Relaxed structures from a DFT study of the intrinsic stacking fault on (111) in a random zinc-blende Cd0.75Zn0.25Te alloy

They can include metastable forms and reference structures, such as a clean host or a free molecule. Learned potentials proposed many of the starting structures, and made any amorphous part.

The alloy (54 Cd, 72 Te and 18 Zn atoms), relaxed in r2SCAN:
144
Lattice="13.669 -7.8918 0 0 15.7836 0 0 -2.6306 22.3396" pbc="T T T"
Zn 6.806 1.251 0.333
Cd 11.42 -6.63 0.438
Cd 9.064 -2.576 0.445
Cd 2.336 1.206 0.446
Cd 0.001 5.279 0.444
Zn 4.531 -2.606 0.453
Cd 11.362 1.344 0.486
Cd 4.602 5.197 0.488
Cd 9.084 5.207 0.462
Cd 2.274 9.318 0.51
Zn 0.048 13.121 0.514
Cd 6.788 9.22 0.56
Te 6.849 1.306 3.01
Te 4.564 -2.766 3.129
Te 13.66 5.116 3.193
Te 11.373 -6.607 3.257
Te 9.149 -2.592 3.276
Te 2.289 1.264 3.267
Te 11.504 1.384 3.316
Te 0.049 5.28 3.265
Te 4.645 5.332 3.33
Te 8.931 5.356 3.291
Te 2.276 9.355 3.345
Te 6.699 9.175 3.393
Cd 6.783 -1.3 4.123
Cd 9.097 2.655 4.126
Zn 4.524 10.54 4.147
Cd 9.073 -5.263 4.209
Cd 13.663 -5.271 4.218
Cd 2.295 -1.419 4.17
Cd 4.609 2.616 4.158
Cd 11.373 6.497 4.152
Zn 6.777 6.637 4.222
Cd 2.309 6.664 4.236
Zn 0.026 10.521 4.179
Cd 11.45 -1.282 4.289
Te 4.561 10.583 6.811
Te 6.799 6.622 6.881
Te 0.004 10.382 6.861
Te 13.555 -5.229 7.047
Te 9.247 -5.137 7.033
Te 2.388 -1.285 7.004
Te 6.749 -1.185 6.965
Te 4.522 2.512 6.991
Te 9.122 2.631 6.955
Te 11.413 6.521 6.98
Te 11.518 -1.365 7.123
Te 2.158 6.635 7.065
Cd 6.841 -3.875 7.83
Zn 11.435 -3.909 7.94
Cd 0.03 -0.021 7.932
Zn 4.552 0.002 7.884
Cd 9.153 -0.014 7.931
Zn 13.663 0.028 7.93
Cd 2.249 3.935 7.927
Cd 6.8 3.955 7.855
Cd 9.126 7.935 7.873
Cd 4.509 7.968 7.898
Cd 2.24 11.804 7.894
Cd 11.457 3.872 7.968
Te 4.572 -0.004 10.546
Te 11.428 -3.962 10.595
Te 0.014 8.057 10.623
Te 6.825 -3.893 10.654
Te 2.251 3.921 10.748
Te 6.827 4 10.675
Te 9.089 7.895 10.702
Te 4.367 8.039 10.743
Te 2.154 11.775 10.74
Te 0.003 -0.215 10.756
Te 9.295 0.125 10.755
Te 11.543 3.878 10.815
Cd 11.434 -6.607 11.647
Cd 4.482 -2.635 11.592
Cd 9.157 -2.582 11.575
Cd 13.648 -2.508 11.591
Cd 6.858 1.322 11.581
Zn 11.508 1.34 11.636
Cd 9.181 5.227 11.63
Cd 4.527 5.344 11.628
Cd 6.777 9.244 11.634
Cd 2.268 1.23 11.651
Zn 2.169 9.277 11.654
Zn 0.038 13.077 11.701
Te 11.502 1.251 14.319
Te 4.438 -2.716 14.428
Te 9.106 -2.66 14.402
Te 13.661 -2.438 14.437
Te 6.807 1.241 14.413
Te 2.137 9.328 14.359
Te 0.14 13.209 14.389
Te 11.557 -6.618 14.488
Te 2.197 1.241 14.488
Te 9.141 5.216 14.455
Te 4.559 5.275 14.453
Te 6.831 9.209 14.455
Zn 0.042 -0.061 15.333
Cd 11.508 3.917 15.291
Cd 2.224 3.954 15.321
Zn 0.018 7.98 15.292
Cd 4.445 7.962 15.337
Zn 2.26 11.851 15.321
Cd 6.796 -3.924 15.42
Cd 11.428 -3.915 15.399
Cd 9.164 -0.008 15.377
Cd 6.832 3.881 15.411
Cd 9.17 7.894 15.357
Cd 4.522 -0.079 15.451
Te 13.666 -7.929 18.01
Te 0.012 7.955 17.969
Te 2.461 11.927 18.02
Te 2.228 3.908 18.149
Te 11.418 3.924 18.121
Te 11.213 -3.843 18.227
Te 9.031 -0.056 18.234
Te 6.81 3.701 18.241
Te 4.535 7.881 18.166
Te 9.062 7.875 18.18
Te 6.847 -3.817 18.257
Te 4.675 -0.119 18.284
Cd 11.396 -6.562 19.034
Cd 13.615 -2.568 19.03
Zn 4.615 -2.654 19.114
Zn 9.039 -2.568 19.121
Cd 2.304 1.236 19.056
Zn 6.843 1.182 19.13
Cd 11.383 1.28 19.104
Cd 4.553 5.203 19.089
Cd 9.074 5.193 19.069
Cd 2.261 9.295 19.077
Cd 6.797 9.271 19.129
Cd 0.087 13.101 19.058
Te 4.658 -2.74 21.809
Te 9.031 -2.547 21.789
Te 6.839 1.14 21.792
Te 11.368 -6.585 21.859
Te 2.281 1.249 21.882
Te 11.522 1.393 21.935
Te 4.518 5.242 21.912
Te 0.007 5.317 21.857
Te 9.062 5.251 21.891
Te 2.283 9.374 21.924
Te 0.03 12.982 21.899
Te 6.696 9.258 21.957

The alloy (54 Cd, 72 Te and 18 Zn atoms), relaxed in r2SCAN:
144
Lattice="13.669 -7.8918 0 0 15.7836 0 2.2782 1.3153 22.3419" pbc="T T T"
Zn 6.817 1.252 0.329
Cd 13.673 -2.62 0.45
Cd 2.339 1.206 0.437
Cd 11.417 9.165 0.44
Zn 4.529 13.175 0.449
Cd 9.064 -2.573 0.452
Cd 11.362 1.343 0.489
Cd 4.609 5.193 0.483
Cd 9.088 5.207 0.458
Zn 13.716 5.227 0.512
Cd 2.274 9.317 0.51
Cd 6.785 9.227 0.559
Te 6.853 1.299 3.003
Te 4.56 13.013 3.126
Te 13.659 5.109 3.192
Te 9.15 -2.592 3.281
Te 13.717 -2.619 3.27
Te 2.288 1.264 3.26
Te 11.504 1.384 3.319
Te 4.644 5.328 3.324
Te 8.937 5.355 3.287
Te 11.364 9.183 3.259
Te 2.279 9.354 3.345
Te 6.7 9.174 3.392
Cd 6.779 -1.306 4.12
Cd 4.613 2.611 4.145
Cd 9.093 2.655 4.122
Cd 11.379 6.503 4.149
Cd 13.66 -5.28 4.223
Zn 13.698 2.623 4.184
Zn 6.777 6.631 4.211
Cd 2.308 6.663 4.231
Zn 4.528 10.537 4.151
Cd 9.066 10.525 4.225
Cd 2.29 14.365 4.165
Cd 11.453 -1.281 4.292
Te 4.571 10.578 6.817
Te 13.684 2.487 6.867
Te 9.11 2.632 6.949
Te 6.801 6.614 6.869
Te 6.745 -1.193 6.961
Te 4.53 2.51 6.977
Te 11.433 6.54 6.976
Te 9.24 10.659 7.049
Te 2.384 14.506 6.999
Te 13.549 -5.23 7.052
Te 11.518 -1.356 7.126
Te 2.158 6.641 7.06
Cd 9.125 7.933 7.844
Zn 11.435 -3.896 7.946
Zn 4.551 0.001 7.871
Cd 9.142 -0.014 7.923
Zn 13.665 0.025 7.95
Cd 2.254 3.936 7.887
Cd 11.453 3.88 7.92
Cd 6.795 3.956 7.871
Cd 4.517 7.958 7.896
Cd 2.254 11.811 7.888
Cd 6.832 11.913 7.872
Cd 13.713 7.88 7.977
Te 4.574 -0.005 10.531
Te 11.429 -3.946 10.601
Te 13.683 0.151 10.647
Te 9.27 0.122 10.746
Te 2.262 3.915 10.705
Te 6.815 3.998 10.693
Te 9.078 7.876 10.67
Te 4.379 8.008 10.74
Te 2.178 11.785 10.733
Te 6.806 11.895 10.701
Te 11.534 3.88 10.763
Te 13.7 7.689 10.805
Cd 9.154 -2.579 11.598
Cd 13.68 -2.536 11.612
Cd 6.841 1.32 11.599
Zn 11.483 1.352 11.591
Cd 9.186 5.216 11.618
Cd 6.782 9.225 11.631
Cd 11.409 9.174 11.596
Zn 2.193 9.28 11.621
Cd 2.313 1.26 11.682
Zn 13.697 5.155 11.663
Cd 4.507 5.32 11.671
Cd 4.474 13.183 11.66
Te 11.396 1.286 14.26
Te 13.764 5.192 14.341
Te 2.263 9.383 14.308
Te 9.118 -2.634 14.427
Te 6.711 1.214 14.435
Te 9.101 5.188 14.442
Te 11.414 9.177 14.429
Te 13.825 -2.669 14.46
Te 2.428 1.378 14.525
Te 4.465 5.203 14.505
Te 6.831 9.212 14.454
Te 4.417 13.288 14.508
Cd 13.7 0.043 15.338
Cd 4.476 7.917 15.317
Cd 13.759 7.864 15.306
Zn 2.276 11.886 15.281
Cd 11.447 -3.936 15.357
Zn 4.554 0.029 15.422
Cd 9.107 0.029 15.371
Zn 2.308 3.917 15.363
Cd 6.799 3.863 15.432
Cd 11.444 3.896 15.373
Cd 9.117 7.838 15.414
Cd 6.751 11.895 15.354
Te 2.267 3.93 18.034
Te 2.279 11.874 17.964
Te 4.743 0.097 18.093
Te 4.497 7.869 18.143
Te 13.686 7.864 18.137
Te 11.343 -3.963 18.178
Te 9.134 0.135 18.221
Te 13.484 0.112 18.175
Te 11.306 3.878 18.226
Te 9.088 7.65 18.243
Te 6.829 11.825 18.182
Te 6.95 3.83 18.274
Cd 13.661 -2.592 19.031
Cd 2.207 9.255 19.044
Cd 9.087 -2.551 19.126
Cd 2.346 1.279 19.07
Zn 6.916 1.3 19.125
Zn 11.32 1.371 19.113
Zn 9.118 5.125 19.118
Cd 4.588 5.196 19.053
Cd 13.658 5.212 19.101
Cd 6.831 9.147 19.094
Cd 11.348 9.142 19.082
Cd 4.534 13.217 19.071
Te 6.947 1.208 21.814
Te 11.315 1.395 21.782
Te 9.124 5.085 21.784
Te 13.644 -2.63 21.856
Te 4.564 5.197 21.879
Te 13.801 5.335 21.933
Te 6.797 9.187 21.916
Te 11.338 9.201 21.9
Te 2.283 9.256 21.866
Te 4.559 13.316 21.921
Te 2.302 16.932 21.912
Te 8.977 -2.574 21.955

The alloy (54 Cd, 72 Te and 18 Zn atoms), relaxed in r2SCAN:
144
Lattice="13.669 -7.8918 0 0 15.7836 0 -2.2782 1.3153 22.3432" pbc="T T T"
Zn 6.812 1.254 0.326
Cd 9.058 -2.58 0.449
Cd 2.34 1.212 0.447
Cd 9.088 5.202 0.447
Cd -0.001 5.272 0.443
Cd 11.415 9.157 0.423
Zn 4.532 -2.605 0.451
Cd 11.369 1.342 0.488
Cd 4.602 5.199 0.495
Cd 2.273 9.319 0.514
Zn 0.052 13.118 0.511
Cd 6.78 9.224 0.57
Te 6.851 1.301 3.004
Te 4.567 13.02 3.128
Te 11.369 9.18 3.244
Te -0.005 13.002 3.191
Te 9.148 -2.597 3.279
Te 2.294 1.264 3.268
Te 11.511 1.383 3.319
Te 0.047 5.276 3.262
Te 4.646 5.335 3.334
Te 8.935 5.347 3.277
Te 2.282 9.357 3.349
Te 6.694 9.176 3.4
Cd 6.787 -1.301 4.129
Cd 9.097 2.648 4.122
Cd 11.373 6.5 4.13
Cd -0.007 2.616 4.21
Cd 4.615 2.616 4.153
Zn 6.787 6.633 4.212
Cd 2.303 6.664 4.235
Zn 0.033 10.517 4.188
Zn 4.524 10.549 4.162
Cd 9.07 10.516 4.212
Cd 2.295 14.363 4.17
Cd 11.45 -1.282 4.287
Te 4.556 10.602 6.828
Te 6.814 6.622 6.869
Te 0.012 10.378 6.873
Te 9.236 -5.14 7.035
Te 2.383 -1.281 7.005
Te 6.747 -1.187 6.971
Te 4.524 2.52 6.985
Te 9.11 2.615 6.95
Te -0.12 2.668 7.037
Te 11.41 6.533 6.957
Te 11.509 -1.363 7.122
Te 2.146 6.646 7.063
Cd 6.843 -3.871 7.865
Zn 11.423 -3.909 7.924
Cd 0.023 -0.015 7.923
Zn 4.549 0.009 7.873
Cd 2.245 3.943 7.902
Cd 11.447 3.879 7.913
Cd 6.803 3.961 7.855
Cd 9.131 7.934 7.889
Cd 4.518 7.966 7.855
Cd 2.231 11.817 7.932
Cd 9.148 -0.022 7.957
Zn -0.023 7.916 7.956
Te 4.573 0.005 10.53
Te 11.416 -3.968 10.576
Te 6.844 -3.889 10.694
Te 2.248 3.93 10.723
Te 6.839 4.016 10.675
Te 9.105 7.892 10.72
Te -0.014 8.04 10.653
Te 4.388 8.024 10.695
Te -0.008 15.581 10.748
Te 9.291 0.108 10.785
Te 11.524 3.891 10.755
Te 2.133 11.789 10.782
Cd 2.265 1.243 11.615
Cd 6.853 1.338 11.569
Zn 11.482 1.388 11.638
Cd -0.035 5.346 11.603
Cd 4.523 5.34 11.613
Zn 2.189 9.246 11.59
Cd 6.777 9.228 11.631
Cd 4.486 13.164 11.589
Cd 11.441 -6.59 11.672
Cd 9.185 -2.596 11.652
Cd 9.194 5.225 11.659
Zn -0.024 13.095 11.7
Te 11.407 1.488 14.322
Te 2.262 9.2 14.264
Te 4.548 -2.623 14.42
Te 2.174 1.213 14.449
Te 6.811 1.285 14.399
Te 4.54 5.2 14.437
Te -0.124 13.261 14.39
Te 11.539 -6.507 14.519
Te 9.28 -2.69 14.491
Te -0.102 5.203 14.451
Te 9.218 5.195 14.491
Te 6.851 9.163 14.454
Cd 6.874 -3.94 15.344
Cd 9.167 0.035 15.34
Zn 11.438 3.988 15.295
Cd -0.039 7.91 15.289
Cd 2.187 11.852 15.284
Zn 11.439 -3.98 15.382
Zn 0.005 0.002 15.364
Cd 4.525 0.006 15.45
Cd 2.229 3.879 15.41
Cd 6.862 3.915 15.433
Cd 4.512 7.857 15.38
Cd 9.212 7.89 15.358
Te 11.397 -3.962 18.046
Te 11.422 3.982 17.976
Te 0.191 0.078 18.054
Te -0.036 7.865 18.115
Te 2.275 11.805 18.123
Te 8.943 0.115 18.185
Te 4.519 7.656 18.216
Te 9.132 7.882 18.179
Te 6.79 11.826 18.17
Te 4.575 0.122 18.277
Te 2.394 3.824 18.257
Te 6.746 3.886 18.275
Cd 9.112 -2.592 19.03
Cd 11.345 1.356 19.037
Cd 11.487 -6.617 19.073
Cd 4.519 -2.582 19.125
Zn 2.343 1.296 19.122
Zn 6.775 1.368 19.131
Zn 4.546 5.136 19.123
Cd 0.049 5.201 19.056
Cd 9.122 5.215 19.096
Cd 2.277 9.151 19.099
Cd 6.771 9.15 19.079
Cd 0.008 13.211 19.073
Te 2.383 1.211 21.814
Te 6.76 1.393 21.798
Te 4.555 5.091 21.788
Te 9.083 -2.634 21.854
Te 11.401 1.363 21.861
Te 0.007 5.201 21.881
Te 9.251 5.334 21.933
Te 11.425 9.039 21.914
Te 2.237 9.189 21.917
Te 6.772 9.199 21.898
Te 0.011 13.315 21.921
Te 4.413 13.201 21.954

The alloy (54 Cd, 72 Te and 18 Zn atoms), relaxed in r2SCAN:
144
Lattice="13.669 -7.8918 0 0 15.7836 0 2.2782 1.3153 22.3411" pbc="T T T"
Zn 6.844 1.268 0.34
Cd 13.651 -2.632 0.45
Cd 9.066 -2.542 0.435
Cd 2.333 1.196 0.429
Cd 9.097 5.214 0.438
Cd 11.371 1.35 0.49
Cd 4.616 5.207 0.5
Zn 13.714 5.221 0.523
Cd 6.794 9.229 0.544
Cd 11.412 9.155 0.458
Cd 2.261 9.312 0.507
Zn 4.542 13.187 0.467
Te 6.868 1.307 3.012
Te 4.569 13.02 3.141
Te 13.659 5.108 3.201
Te 9.149 -2.58 3.268
Te 13.716 -2.621 3.271
Te 2.289 1.257 3.257
Te 11.51 1.386 3.316
Te 4.653 5.334 3.337
Te 8.941 5.362 3.271
Te 11.371 9.184 3.27
Te 2.28 9.35 3.344
Te 6.703 9.178 3.379
Cd 6.788 -1.296 4.137
Cd 4.612 2.609 4.138
Cd 9.106 2.666 4.123
Zn 4.529 10.538 4.147
Cd 13.672 -5.278 4.23
Zn 13.703 2.62 4.187
Cd 11.376 6.501 4.152
Zn 6.788 6.642 4.21
Cd 2.308 6.659 4.236
Cd 9.066 10.533 4.203
Cd 2.293 14.363 4.176
Cd 11.452 -1.28 4.286
Te 4.564 10.579 6.813
Te 13.68 2.475 6.869
Te 9.118 2.629 6.948
Te 6.806 6.628 6.867
Te 6.747 -1.185 6.979
Te 4.523 2.511 6.973
Te 11.417 6.53 6.979
Te 9.233 10.655 7.028
Te 2.386 14.498 7.012
Te 13.552 -5.239 7.058
Te 11.513 -1.367 7.119
Te 2.155 6.629 7.066
Cd 6.796 3.962 7.834
Zn 11.425 -3.911 7.928
Zn 4.548 0.01 7.885
Cd 9.155 -0.012 7.937
Zn 13.657 0.01 7.946
Cd 2.252 3.927 7.917
Cd 11.459 3.873 7.934
Cd 9.127 7.943 7.865
Cd 4.51 7.96 7.89
Cd 2.244 11.8 7.899
Cd 6.832 11.91 7.858
Cd 13.702 7.863 7.964
Te 4.568 0.015 10.546
Te 11.409 -3.967 10.58
Te 13.668 0.124 10.643
Te 2.265 3.911 10.739
Te 6.833 4.016 10.652
Te 9.094 7.899 10.694
Te 4.371 8.019 10.735
Te 2.161 11.762 10.745
Te 6.814 11.888 10.686
Te 9.3 0.125 10.762
Te 11.545 3.876 10.777
Te 13.681 7.663 10.792
Cd 9.154 -2.581 11.589
Cd 13.646 -2.564 11.601
Cd 6.865 1.341 11.552
Zn 11.506 1.359 11.628
Cd 9.196 5.226 11.597
Cd 4.533 5.332 11.638
Zn 2.163 9.249 11.621
Cd 6.775 9.223 11.633
Cd 11.437 9.179 11.638
Cd 4.472 13.172 11.597
Cd 2.269 1.242 11.682
Zn 13.698 5.151 11.699
Te 11.522 1.372 14.304
Te 2.125 9.247 14.302
Te 13.644 -2.799 14.438
Te 9.107 -2.591 14.415
Te 6.844 1.355 14.377
Te 13.772 5.165 14.382
Te 9.16 5.257 14.415
Te 4.416 13.264 14.429
Te 2.171 1.213 14.522
Te 4.547 5.232 14.459
Te 6.797 9.228 14.452
Te 11.51 9.234 14.474
Zn 13.656 2.637 15.275
Cd 2.219 6.586 15.3
Cd 9.145 10.532 15.348
Cd 4.442 10.567 15.305
Zn 2.204 14.438 15.309
Zn 13.692 -5.317 15.35
Cd 6.787 -1.278 15.36
Cd 11.43 -1.272 15.357
Cd 4.516 2.56 15.428
Cd 9.181 2.602 15.384
Cd 11.483 6.536 15.372
Cd 6.857 6.559 15.396
Te 13.692 -5.275 18.023
Te 13.511 2.562 17.981
Te 2.217 14.412 17.975
Te 2.334 6.566 18.128
Te 4.541 10.55 18.142
Te 6.825 -1.156 18.191
Te 11.378 -1.131 18.193
Te 9.106 2.607 18.244
Te 6.997 6.482 18.223
Te 11.265 6.464 18.208
Te 9.11 10.59 18.169
Te 4.71 2.515 18.261
Cd 13.654 -2.611 19.024
Cd 2.192 9.242 19.028
Cd 11.394 9.177 19.039
Cd 9.101 -2.537 19.129
Cd 2.295 1.242 19.064
Zn 11.346 1.39 19.054
Zn 9.124 5.144 19.107
Cd 4.629 5.217 19.096
Cd 13.64 5.189 19.071
Cd 6.839 9.18 19.089
Cd 4.535 13.224 19.1
Zn 6.928 1.314 19.154
Te 11.335 1.422 21.743
Te 6.974 1.224 21.843
Te 9.122 5.096 21.781
Te 13.624 -2.647 21.854
Te 4.569 5.204 21.92
Te 13.808 5.335 21.91
Te 2.273 9.242 21.858
Te 6.794 9.196 21.915
Te 11.346 9.207 21.869
Te 4.57 13.323 21.948
Te 2.288 16.917 21.912
Te 8.981 -2.564 21.958

The alloy (54 Cd, 72 Te and 18 Zn atoms), relaxed in r2SCAN:
144
Lattice="13.669 -7.8918 0 0 15.7836 0 -2.2782 1.3153 22.341" pbc="T T T"
Zn 6.806 1.258 0.328
Zn 4.533 -2.601 0.448
Cd 2.353 1.195 0.445
Cd 0.006 5.265 0.447
Cd 9.036 -2.559 0.454
Cd 11.379 1.339 0.478
Cd 4.594 5.214 0.483
Cd 9.068 5.215 0.464
Cd 6.762 9.236 0.538
Cd 11.407 9.158 0.45
Cd 2.277 9.313 0.531
Zn 0.061 13.109 0.517
Te 6.849 1.303 3.004
Te 4.568 13.024 3.125
Te -0.001 12.996 3.2
Te 9.136 -2.59 3.283
Te 2.294 1.262 3.266
Te 11.512 1.377 3.311
Te 0.051 5.27 3.268
Te 4.644 5.342 3.322
Te 8.931 5.354 3.292
Te 11.362 9.175 3.268
Te 6.692 9.18 3.372
Te 2.28 9.353 3.359
Cd 6.779 -1.294 4.142
Cd 4.613 2.623 4.142
Cd 9.101 2.648 4.114
Cd 11.378 6.491 4.147
Zn 4.529 10.548 4.147
Cd -0.007 2.61 4.219
Zn 6.779 6.644 4.209
Cd 2.305 6.66 4.242
Zn 0.027 10.512 4.194
Cd 9.059 10.522 4.211
Cd 2.297 14.363 4.175
Cd 11.449 -1.287 4.282
Te 4.569 10.588 6.811
Te 9.126 2.623 6.944
Te 6.807 6.63 6.866
Te 0.011 10.369 6.877
Te 9.233 -5.131 7.036
Te 2.388 -1.285 7.009
Te 6.752 -1.183 6.984
Te 4.53 2.514 6.974
Te -0.122 2.655 7.049
Te 11.419 6.524 6.976
Te 11.512 -1.365 7.117
Te 2.157 6.635 7.069
Cd 6.809 3.962 7.83
Cd 6.834 -3.87 7.869
Zn 11.426 -3.906 7.929
Zn 4.55 0.009 7.88
Cd 2.25 3.927 7.896
Cd 11.457 3.873 7.949
Zn -0.015 7.902 7.95
Cd 9.132 7.939 7.868
Cd 4.515 7.967 7.882
Cd 2.247 11.801 7.899
Cd 9.158 -0.011 7.954
Cd 0.032 15.757 7.952
Te 4.566 0.01 10.539
Te 11.407 -3.949 10.582
Te 6.843 4.013 10.648
Te -0.004 8.012 10.649
Te 6.805 -3.893 10.697
Te 2.263 3.909 10.714
Te 9.103 7.905 10.699
Te 4.381 8.025 10.725
Te 2.167 11.756 10.745
Te 9.298 0.128 10.781
Te 11.542 3.882 10.795
Te 0.007 15.559 10.779
Cd 11.445 -6.584 11.632
Cd 9.143 -2.582 11.603
Cd 6.853 1.341 11.557
Zn 11.511 1.363 11.646
Cd 9.19 5.236 11.621
Cd -0.01 5.322 11.61
Cd 4.533 5.331 11.596
Zn 2.168 9.237 11.614
Cd 6.784 9.223 11.641
Cd 4.464 13.177 11.617
Cd 2.267 1.243 11.656
Zn 0.042 13.05 11.689
Te 11.541 1.377 14.323
Te 2.143 9.222 14.293
Te 9.096 -2.599 14.43
Te 6.813 1.355 14.382
Te 0.017 5.075 14.449
Te 4.544 5.23 14.413
Te 9.146 5.283 14.439
Te 0.142 13.077 14.368
Te 11.536 -6.514 14.468
Te 4.411 -2.509 14.451
Te 2.183 1.222 14.494
Te 6.814 9.228 14.462
Zn 0.033 10.55 15.247
Cd 11.452 -1.299 15.306
Cd 9.167 2.604 15.338
Cd 2.25 6.572 15.343
Cd 11.512 6.562 15.295
Cd 4.448 10.564 15.28
Zn 2.217 14.482 15.349
Cd 9.163 -5.26 15.382
Cd 6.784 -1.272 15.388
Zn 0.062 2.562 15.392
Cd 4.494 2.588 15.436
Cd 6.815 6.559 15.416
Te 0.004 10.545 17.938
Te 2.255 -1.171 18.03
Te 11.451 -1.336 18.133
Te 0.158 2.523 18.083
Te 11.357 6.519 18.119
Te 4.531 10.582 18.114
Te 6.806 -1.146 18.222
Te 8.964 2.544 18.182
Te 2.43 6.496 18.18
Te 6.693 6.46 18.245
Te 9.133 10.499 18.205
Te 4.538 2.609 18.28
Cd 11.393 1.345 19.025
Cd 2.251 9.195 19.041
Cd 11.476 -6.624 19.101
Cd 9.096 -2.587 19.073
Cd 4.498 -2.545 19.082
Zn 2.333 1.294 19.07
Zn 6.759 1.363 19.113
Cd 0.085 5.188 19.053
Zn 4.54 5.156 19.117
Cd 9.072 5.209 19.137
Cd 6.782 9.171 19.075
Cd 0.036 13.17 19.069
Te 2.393 1.206 21.78
Te 6.756 1.411 21.789
Te 4.546 5.095 21.788
Te 9.067 -2.627 21.897
Te 11.416 1.356 21.857
Te 0.012 5.185 21.88
Te 11.417 9.035 21.942
Te 2.222 9.196 21.871
Te 6.766 9.209 21.899
Te 4.405 13.216 21.92
Te 0.023 13.302 21.921
Te 9.236 5.347 21.966

The alloy (54 Cd, 72 Te and 18 Zn atoms), relaxed in r2SCAN:
144
Lattice="13.669 -7.8918 0 0 15.7836 0 0 -2.6306 22.342" pbc="T T T"
Zn 6.811 1.272 0.341
Cd 11.422 -6.629 0.426
Cd 2.333 1.206 0.431
Zn 4.529 -2.586 0.455
Cd 9.056 -2.557 0.452
Cd 11.376 1.353 0.465
Cd 0.003 5.247 0.468
Cd 4.595 5.197 0.48
Cd 9.09 5.217 0.459
Cd 6.782 9.229 0.55
Cd 2.262 9.309 0.507
Zn 0.052 13.121 0.541
Te 6.852 1.309 3.014
Te 4.564 -2.758 3.131
Te 11.371 -6.607 3.248
Te 13.66 5.112 3.213
Te 9.144 -2.589 3.281
Te 2.289 1.264 3.255
Te 11.51 1.386 3.301
Te 0.053 5.264 3.282
Te 4.643 5.333 3.322
Te 8.937 5.356 3.287
Te 2.275 9.351 3.344
Te 6.697 9.176 3.382
Cd 6.782 -1.296 4.134
Cd 4.607 2.618 4.149
Cd 9.104 2.654 4.122
Zn 4.524 10.542 4.139
Cd 9.07 -5.265 4.202
Cd 13.662 -5.289 4.23
Cd 2.295 -1.414 4.176
Cd 11.372 6.503 4.158
Zn 6.778 6.636 4.207
Cd 2.31 6.662 4.241
Zn 0.028 10.512 4.189
Cd 11.452 -1.278 4.276
Te 4.562 10.585 6.804
Te 9.123 2.633 6.95
Te 6.805 6.623 6.865
Te 0.008 10.37 6.871
Te 9.236 -5.135 7.026
Te 2.384 -1.278 7.011
Te 6.748 -1.177 6.976
Te 4.526 2.519 6.981
Te 11.418 6.529 6.986
Te 13.551 -5.239 7.056
Te 11.514 -1.365 7.111
Te 2.157 6.63 7.071
Cd 6.834 -3.87 7.838
Zn 11.425 -3.908 7.923
Zn 4.547 0.014 7.882
Cd 9.159 -0.009 7.934
Zn 13.657 0.012 7.943
Cd 2.249 3.927 7.922
Cd 6.804 3.961 7.852
Cd 9.124 7.938 7.87
Cd 4.516 7.965 7.881
Cd 2.244 11.806 7.89
Cd 0.031 -0.025 7.97
Cd 11.459 3.875 7.954
Te 4.561 0.015 10.541
Te 11.409 -3.961 10.574
Te 0.004 8.015 10.64
Te 6.81 -3.894 10.664
Te 2.259 3.894 10.743
Te 6.839 4.003 10.672
Te 9.09 7.889 10.699
Te 4.386 8.015 10.724
Te 2.165 11.76 10.736
Te 0.001 -0.225 10.797
Te 9.305 0.125 10.759
Te 11.549 3.874 10.8
Cd 11.422 -6.594 11.636
Cd 4.474 -2.611 11.584
Cd 9.146 -2.583 11.57
Cd 13.649 -2.562 11.599
Cd 6.863 1.319 11.559
Zn 11.514 1.349 11.641
Cd 9.197 5.222 11.63
Cd 4.525 5.326 11.621
Zn 2.18 9.243 11.6
Cd 6.781 9.236 11.631
Cd 2.264 1.224 11.702
Zn 0.044 13.049 11.702
Te 11.54 1.352 14.318
Te 2.158 9.244 14.277
Te 13.654 -2.792 14.436
Te 9.091 -2.59 14.395
Te 4.435 -2.515 14.417
Te 6.833 1.308 14.383
Te 4.531 5.239 14.442
Te 6.81 9.266 14.45
Te 0.143 13.07 14.385
Te 11.493 -6.521 14.471
Te 2.169 1.185 14.544
Te 9.165 5.265 14.45
Zn 0.028 10.531 15.223
Zn 0.025 2.58 15.333
Cd 9.173 2.578 15.344
Cd 2.217 6.601 15.322
Cd 6.833 6.589 15.349
Cd 11.518 6.559 15.337
Cd 4.449 10.585 15.311
Cd 9.144 -5.219 15.406
Zn 2.253 -1.369 15.383
Cd 6.792 -1.313 15.43
Cd 11.415 -1.305 15.36
Cd 4.514 2.564 15.39
Te 13.627 2.583 17.906
Te 0.059 2.611 18
Te 2.418 -1.432 18.073
Te 9.099 -5.082 18.238
Te 11.234 -1.372 18.197
Te 4.711 2.536 18.217
Te 8.981 2.508 18.188
Te 2.273 6.622 18.154
Te 6.834 6.645 18.171
Te 11.427 6.554 18.168
Te 4.534 10.682 18.156
Te 6.812 -1.335 18.275
Cd 11.406 -6.531 19.041
Cd 13.628 -2.64 19.036
Cd 2.327 1.243 19.022
Zn 4.604 -2.622 19.102
Zn 9.036 -2.568 19.119
Zn 6.839 1.204 19.114
Cd 11.384 1.313 19.095
Cd 4.564 5.235 19.086
Cd 9.093 5.207 19.058
Cd 2.247 9.299 19.102
Cd 6.803 9.304 19.13
Cd 0.074 13.066 19.053
Te 4.671 -2.717 21.804
Te 9.031 -2.53 21.794
Te 6.842 1.155 21.787
Te 11.355 -6.576 21.869
Te 2.281 1.245 21.857
Te 11.533 1.411 21.932
Te 4.513 5.245 21.912
Te 0.006 5.276 21.866
Te 9.057 5.259 21.886
Te 2.284 9.375 21.948
Te 0.028 12.967 21.901
Te 6.689 9.273 21.959
